Relaxed point defects in Sc6Cu2Ga (Immm)

Each is one defect in a periodic cell, named by the atoms that it adds and removes. Nearby atoms may have rearranged, and its site needn't be the most stable one. Unless it was free, the lattice is the bulk crystal's, which may come from another functional.

One Sc vacancy (Cu16Ga8Sc47), relaxed in r2SCAN:
71
Lattice="8.8715 8.9462 0 -8.8715 0 9.2052 -17.743 -17.8923 18.4105" pbc="T T T"
Sc 0.107 1.684 1.762
Sc 4.412 6.381 2.995
Sc 1.693 1.824 4.535
Ga -4.423 0 4.631
Sc -1.674 1.975 4.641
Ga 0.08 4.316 4.603
Cu 3.078 4.401 4.572
Cu -0.077 0 5.4
Sc -4.467 -2.649 6.237
Sc -1.778 4.51 6.755
Sc 1.763 4.455 6.838
Sc -6.181 0 6.999
Sc -2.76 0 7.122
Sc -0.008 1.777 7.417
Sc 0.041 7.153 7.63
Sc -6.036 -2.467 9.228
Sc -2.806 -2.5 9.187
Cu -1.15 0 9.196
Sc -6.036 2.467 9.228
Sc -2.806 2.5 9.187
Ga -0.03 4.524 9.206
Cu -7.348 0 9.367
Ga -4.614 0 9.485
Cu -4.416 -4.451 10.461
Cu -4.416 4.451 10.461
Sc -8.855 -7.007 10.759
Sc -8.764 -1.684 10.968
Sc -2.576 0 11.367
Sc -7.104 -4.457 11.567
Cu -6.153 0 11.611
Sc -10.652 -4.429 11.652
Sc -4.502 -2.401 12.127
Sc -4.502 2.401 12.127
Cu -8.876 -8.946 12.543
Sc -7.179 -1.824 13.74
Ga -13.317 -8.946 13.827
Sc -10.492 -6.912 13.782
Sc -7.311 -6.895 13.826
Cu -12.171 -4.527 13.76
Cu -5.794 -4.401 13.777
Ga -8.792 -4.316 13.809
Sc -10.545 -1.975 13.847
Cu -8.89 -8.946 14.889
Sc -13.32 -11.532 15.448
Sc -13.32 -6.36 15.448
Sc -10.65 -4.51 15.961
Sc -7.108 -4.455 16.043
Sc -15.069 -8.946 16.236
Sc -11.507 -8.946 16.229
Sc -8.88 -1.777 16.622
Sc -8.831 -7.153 16.836
Cu -13.299 -13.403 17.288
Cu -13.299 -4.49 17.288
Sc -14.895 -11.42 18.412
Sc -11.641 -11.422 18.442
Cu -16.411 -8.946 18.419
Ga -13.343 -8.946 18.435
Sc -14.895 -6.473 18.412
Sc -11.641 -6.47 18.442
Ga -8.902 -4.524 18.411
Cu -10.038 -8.946 18.497
Sc -17.727 -10.886 19.965
Sc -11.567 -8.946 20.595
Sc -15.117 -8.946 20.665
Sc -15.976 -13.435 20.772
Sc -19.523 -13.464 20.857
Sc -13.331 -6.381 21.405
Cu -21.042 -13.365 22.965
Sc -19.363 -10.98 22.987
Sc -16.182 -10.997 23.031
Sc -22.21 -15.243 24.647

One Cu vacancy (Cu15Ga8Sc48, net moment 3 μB), relaxed in r2SCAN:
71
Lattice="8.8715 8.9462 0 -8.8715 0 9.2052 -17.743 -17.8923 18.4105" pbc="T T T"
Cu 4.436 4.473 1.197
Sc 4.421 6.349 2.996
Sc -1.645 2.016 4.61
Sc 1.645 2.016 4.61
Ga 0 4.431 4.632
Cu 3.169 4.476 4.616
Cu 0 0 5.23
Sc -4.445 -2.595 6.259
Sc -1.77 4.465 6.828
Sc 1.77 4.465 6.828
Sc -6.238 0 6.999
Sc -2.681 0 6.968
Sc 0 1.732 7.421
Sc 0 7.082 7.618
Cu -4.436 -4.473 8.062
Ga -8.871 -4.453 9.219
Sc -6.063 -2.459 9.234
Sc -2.809 -2.466 9.203
Ga -4.418 0 9.177
Cu -1.283 0 9.179
Sc -6.063 2.459 9.234
Sc -2.809 2.466 9.203
Cu -7.581 0 9.261
Cu -4.436 -4.473 10.402
Sc -8.871 -7.062 10.785
Sc -8.871 -1.73 10.941
Sc -6.111 0 11.414
Sc -2.635 0 11.421
Sc -10.628 -4.448 11.613
Sc -7.115 -4.448 11.613
Sc -4.421 -2.597 12.202
Sc -4.421 2.597 12.202
Cu -8.871 -8.946 12.622
Ga -13.261 -8.946 13.816
Sc -10.471 -6.915 13.813
Sc -7.272 -6.915 13.813
Cu -12.04 -4.476 13.821
Cu -5.703 -4.476 13.821
Ga -8.871 -4.431 13.837
Sc -10.516 -2.016 13.815
Sc -7.227 -2.016 13.815
Cu -8.871 -8.946 14.962
Sc -13.297 -11.541 15.465
Sc -13.297 -6.351 15.465
Sc -10.641 -4.465 16.033
Sc -7.102 -4.465 16.033
Sc -15.062 -8.946 16.173
Sc -11.505 -8.946 16.204
Sc -8.871 -1.732 16.626
Sc -8.871 -7.082 16.823
Cu -13.307 -13.419 17.267
Ga -17.743 -13.439 18.424
Sc -14.934 -11.412 18.408
Sc -11.68 -11.405 18.439
Cu -16.46 -8.946 18.384
Ga -13.325 -8.946 18.382
Sc -14.934 -6.48 18.408
Sc -11.68 -6.487 18.439
Cu -10.162 -8.946 18.466
Sc -17.743 -10.831 19.99
Sc -17.743 -16.162 20.146
Sc -15.108 -8.946 20.626
Sc -11.632 -8.946 20.619
Sc -19.499 -13.445 20.818
Sc -15.987 -13.445 20.818
Sc -13.322 -6.349 21.407
Cu -20.912 -13.417 23.027
Sc -19.342 -10.978 23.018
Sc -16.144 -10.978 23.018
Ga -13.353 -8.946 23.021
Sc -22.188 -15.297 24.67

One Ga vacancy (Cu16Ga7Sc48, net moment 1.2 μB), relaxed in r2SCAN:
71
Lattice="8.8715 8.9462 0 -8.8715 0 9.2052 -17.743 -17.8923 18.4105" pbc="T T T"
Cu 4.426 4.473 1.195
Sc 4.397 6.365 2.969
Ga -4.436 0 4.603
Sc -1.601 1.888 4.603
Sc 1.601 1.888 4.603
Cu 3.298 4.473 4.603
Sc -4.474 -2.581 6.236
Sc -1.662 4.473 6.572
Sc 1.662 4.473 6.572
Sc -6.223 0.032 7.035
Sc -2.648 -0.032 7.035
Sc 0 1.886 7.565
Sc 0 7.06 7.565
Cu -4.446 -4.473 8.01
Sc -6.064 -2.532 9.154
Cu -7.621 0 9.205
Ga -4.436 0 9.205
Cu -1.25 0 9.205
Sc -2.808 2.532 9.154
Ga 0 4.473 9.168
Sc -2.808 -2.532 9.256
Sc -6.064 2.532 9.256
Sc -8.871 -7.019 10.813
Sc -8.871 -1.927 10.813
Sc -6.223 -0.032 11.375
Sc -2.648 0.032 11.375
Sc -10.677 -4.473 11.616
Sc -7.066 -4.473 11.616
Sc -4.397 -2.581 12.174
Sc -4.474 2.581 12.174
Cu -8.871 -8.898 12.603
Cu -8.871 -0.048 12.603
Ga -13.307 -8.946 13.808
Sc -10.491 -6.961 13.808
Sc -7.252 -6.961 13.808
Cu -11.995 -4.473 13.808
Ga -8.871 -4.473 13.808
Cu -5.748 -4.473 13.808
Sc -10.491 -1.986 13.808
Sc -7.252 -1.986 13.808
Cu -8.871 -8.898 15.012
Cu -8.871 -0.048 15.012
Sc -13.269 -11.527 15.441
Sc -13.346 -6.365 15.441
Sc -10.677 -4.473 16
Sc -7.066 -4.473 16
Sc -15.095 -8.978 16.24
Sc -11.52 -8.914 16.24
Sc -8.871 -7.019 16.802
Sc -8.871 -1.927 16.802
Ga -17.743 -13.419 18.448
Sc -11.679 -11.478 18.359
Cu -16.493 -8.946 18.41
Ga -13.307 -8.946 18.41
Cu -10.122 -8.946 18.41
Sc -14.935 -6.415 18.359
Sc -14.935 -11.478 18.461
Sc -11.679 -6.415 18.461
Cu -13.297 -4.473 19.606
Sc -17.743 -16.006 20.05
Sc -17.743 -10.832 20.05
Sc -11.52 -8.978 20.581
Sc -15.095 -8.914 20.581
Sc -19.405 -13.419 21.044
Sc -16.081 -13.419 21.044
Sc -13.269 -6.365 21.38
Cu -21.041 -13.419 23.013
Sc -19.344 -10.834 23.013
Sc -16.142 -10.834 23.013
Sc -22.14 -15.311 24.647
Cu -22.169 -13.419 26.42
